Relaxed crystal structures

YCoRuSi2 (I-4m2), relaxed in r2SCAN:
{"group": "I-4m2", "cell": {"a": 4.003, "c": 9.701}, "sites": [["Y", "2a", 0, 0, 0], ["Co", "2c", 0, 0.5, 0.25], ["Ru", "2d", 0, 0.5, 0.75], ["Si", "4e", 0, 0, 0.3702]]}

Y3Co2Si3 (Cmcm), relaxed in r2SCAN:
{"group": "Cmcm", "cell": {"a": 4.12, "b": 10.34, "c": 13.719}, "sites": [["Y", "8f", 0, 0.4166, 0.1109], ["Y", "4c", 0, 0.1332, 0.25], ["Co", "8f", 0, 0.2886, 0.5828], ["Si", "8f", 0, 0.122, 0.0397], ["Si", "4c", 0, 0.8274, 0.25]]}

Y3Co2Si3 (Cmcm), no spin, relaxed in r2SCAN:
{"group": "Cmcm", "cell": {"a": 4.07, "b": 10.462, "c": 13.6}, "sites": [["Y", "8f", 0, 0.4192, 0.1111], ["Y", "4c", 0, 0.1407, 0.25], ["Co", "8f", 0, 0.2838, 0.5763], ["Si", "8f", 0, 0.1222, 0.0413], ["Si", "4c", 0, 0.8338, 0.25]]}

Y3CoRuSi3 (Cmc21), relaxed in r2SCAN:
{"group": "Cmc2_1", "cell": {"a": 4.137, "b": 10.602, "c": 13.697}, "sites": [["Y", "4a", 0, 0.4169, 0.1125], ["Y", "4a", 0, 0.4235, 0.3872], ["Y", "4a", 0, 0.139, 0.2494], ["Ru", "4a", 0, 0.2888, 0.5813], ["Co", "4a", 0, 0.2832, 0.9224], ["Si", "4a", 0, 0.1177, 0.0375], ["Si", "4a", 0, 0.1233, 0.4591], ["Si", "4a", 0, 0.8301, 0.2529]]}
